Relaxed surfaces of Sc3Ti5N8 (R-3m)

Miller indices refer to the conventional cell with roughly a = 6.1 Å, c = 15.1 Å. A slab's termination, or an adsorbate's site, needn't be the most stable one. Unless it was free, the lattice is the bulk crystal's, which may come from another functional.

A (01-12) slab (16 N, 6 Sc and 10 Ti atoms), relaxed in r2SCAN with the first 16 atoms held:
32
Lattice="6.103 0 0 0 6.118 0 0 0 21.4585" pbc="T T F"
Sc 3.051 0.054 6.234
N 1.487 1.617 6.204
N 4.616 1.617 6.204
N 1.493 4.603 6.237
N 4.61 4.603 6.237
Ti 0 0.002 6.404
Ti 0 3.101 6.373
Ti 3.051 3.141 6.404
Sc 1.526 1.567 8.398
Sc 4.577 1.567 8.398
N 3.051 3.149 8.397
N 0 3.154 8.357
Ti 1.526 4.626 8.398
Ti 4.577 4.626 8.398
N 0 6.103 8.398
N 3.051 6.098 8.438
Sc 0 3.115 10.532
Ti 3.051 3.162 10.493
Ti 0 6.089 10.492
Ti 3.051 6.098 10.516
N 1.549 1.534 10.614
N 4.554 1.534 10.614
N 1.545 4.64 10.575
N 4.558 4.64 10.575
Ti 1.534 1.543 12.541
Ti 4.569 1.543 12.541
N 0 0.09 12.686
N 3.051 0.099 12.721
N 3.051 3.007 12.686
Sc 1.528 4.613 12.711
Sc 4.575 4.613 12.711
N 0 2.992 12.758

A (01-12) slab with O added as an adsorbate (16 N, 1 O, 6 Sc and 10 Ti atoms), relaxed in r2SCAN with the first 16 atoms held:
33
Lattice="6.103 0 0 0 6.118 0 0 0 21.4585" pbc="T T F"
N 3.051 0.097 6.23
N 0 2.998 6.192
N 0 0.09 6.264
N 3.051 3.01 6.264
Sc 1.529 4.615 6.272
Sc 4.574 4.615 6.272
Ti 1.532 1.546 6.396
Ti 4.571 1.546 6.396
Ti 0 0.03 8.401
Ti 3.051 0.03 8.401
N 1.552 1.533 8.363
N 4.551 1.533 8.363
Sc 0 3.089 8.401
Ti 3.051 3.089 8.401
N 1.552 4.645 8.438
N 4.551 4.645 8.438
Ti 1.522 4.68 10.537
Ti 4.581 4.68 10.536
N 0 6.098 10.519
Sc 1.517 1.532 10.563
Sc 4.586 1.531 10.563
N 0 3.159 10.641
N 3.052 3.154 10.608
N 3.052 6.109 10.605
Ti 3.051 3.12 12.566
Ti 0 3.166 12.599
N 1.526 1.693 12.746
N 4.578 1.692 12.747
N 1.513 4.6 12.673
N 4.59 4.6 12.673
Sc 3.052 0.056 12.812
Ti 0.001 0.097 13.127
O 0.003 0.031 14.754

A (01-12) slab with O added as an adsorbate (16 N, 1 O, 6 Sc and 10 Ti atoms), relaxed in r2SCAN with the first 16 atoms held:
33
Lattice="6.103 0 0 0 6.118 0 0 0 21.4585" pbc="T T F"
Sc 3.051 0.054 6.234
N 1.487 1.617 6.204
N 4.616 1.617 6.204
N 1.493 4.603 6.237
N 4.61 4.603 6.237
Ti 0 0.002 6.404
Ti 0 3.101 6.373
Ti 3.051 3.141 6.404
Sc 1.526 1.567 8.398
Sc 4.577 1.567 8.398
N 3.051 3.149 8.397
N 0 3.154 8.357
Ti 1.526 4.626 8.398
Ti 4.577 4.626 8.398
N 0 6.103 8.398
N 3.051 6.098 8.438
Ti 6.062 0.007 10.543
N 4.547 1.521 10.538
Ti 3.082 3.126 10.537
Ti 3.106 0.04 10.571
N 1.554 1.54 10.623
Sc 6.069 3.08 10.578
N 1.556 4.644 10.561
N 4.557 4.646 10.6
N 0.04 0.085 12.639
N 3.026 0.082 12.647
Ti 1.548 1.556 12.559
N 3.042 3.035 12.645
N 0.055 3.033 12.747
Sc 1.533 4.614 12.732
Sc 4.584 4.626 12.771
Ti 4.599 1.56 13.111
O 4.551 1.474 14.746

A (01-12) slab (16 N, 6 Sc and 10 Ti atoms), relaxed in r2SCAN with the first 16 atoms held:
32
Lattice="6.103 0 0 0 6.118 0 0 0 21.4585" pbc="T T F"
N 3.051 0.097 6.23
N 0 2.998 6.192
N 0 0.09 6.264
N 3.051 3.01 6.264
Sc 1.529 4.615 6.272
Sc 4.574 4.615 6.272
Ti 1.532 1.546 6.396
Ti 4.571 1.546 6.396
Ti 0 0.03 8.401
Ti 3.051 0.03 8.401
N 1.552 1.533 8.363
N 4.551 1.533 8.363
Sc 0 3.089 8.401
Ti 3.051 3.089 8.401
N 1.552 4.645 8.438
N 4.551 4.645 8.438
Sc 1.542 1.551 10.525
Sc 4.561 1.551 10.525
Ti 1.553 4.649 10.514
Ti 4.55 4.649 10.514
N 0 3.146 10.631
N 3.051 3.146 10.591
N 0 6.109 10.592
N 3.051 6.107 10.587
Ti 6.102 0.005 12.551
Ti 0 3.1 12.573
Ti 3.051 3.141 12.552
Sc 3.051 0.059 12.748
N 1.485 1.62 12.748
N 4.617 1.62 12.748
N 1.491 4.603 12.716
N 4.611 4.603 12.716

A (01-12) slab (16 N, 6 Sc and 10 Ti atoms), relaxed in HSE06+D4 with the first 16 atoms held:
32
Lattice="6.103 0 0 0 6.118 0 0 0 21.4585" pbc="T T F"
N 3.051 0.097 6.23
N 0 2.998 6.192
N 0 0.09 6.264
N 3.051 3.01 6.264
Sc 1.529 4.615 6.272
Sc 4.574 4.615 6.272
Ti 1.532 1.546 6.396
Ti 4.571 1.546 6.396
Ti 0 0.03 8.401
Ti 3.051 0.03 8.401
N 1.552 1.533 8.363
N 4.551 1.533 8.363
Sc 0 3.089 8.401
Ti 3.051 3.089 8.401
N 1.552 4.645 8.438
N 4.551 4.645 8.438
Sc 1.544 1.55 10.494
Sc 4.559 1.55 10.494
N 3.051 3.149 10.55
Ti 1.561 4.653 10.475
Ti 4.542 4.653 10.475
N 0 6.107 10.549
N 3.051 6.108 10.549
N 0 3.144 10.595
Ti 0 3.097 12.507
Ti 3.051 3.147 12.486
Ti 0 6.108 12.483
Sc 3.051 0.063 12.683
N 1.484 1.624 12.689
N 4.619 1.624 12.689
N 1.488 4.6 12.655
N 4.615 4.6 12.655

A (01-12) slab with O added as an adsorbate (16 N, 1 O, 6 Sc and 10 Ti atoms), relaxed in HSE06+D4 with the first 16 atoms held:
33
Lattice="6.103 0 0 0 6.118 0 0 0 21.4585" pbc="T T F"
N 3.051 0.097 6.23
N 0 2.998 6.192
N 0 0.09 6.264
N 3.051 3.01 6.264
Sc 1.529 4.615 6.272
Sc 4.574 4.615 6.272
Ti 1.532 1.546 6.396
Ti 4.571 1.546 6.396
Ti 0 0.03 8.401
Ti 3.051 0.03 8.401
N 1.552 1.533 8.363
N 4.551 1.533 8.363
Sc 0 3.089 8.401
Ti 3.051 3.089 8.401
N 1.552 4.645 8.438
N 4.551 4.645 8.438
Sc 1.519 1.529 10.523
Sc 4.584 1.529 10.523
Ti 1.527 4.687 10.497
Ti 4.576 4.687 10.497
N 0 6.095 10.501
N 0 3.165 10.61
N 3.051 3.159 10.575
N 3.052 6.107 10.579
Ti 3.051 3.12 12.499
Ti 0 3.175 12.531
N 1.513 4.594 12.609
N 4.59 4.594 12.609
Sc 3.052 0.054 12.741
N 1.527 1.704 12.682
N 4.575 1.704 12.682
Ti 0 0.102 13.04
O 0 0.036 14.652
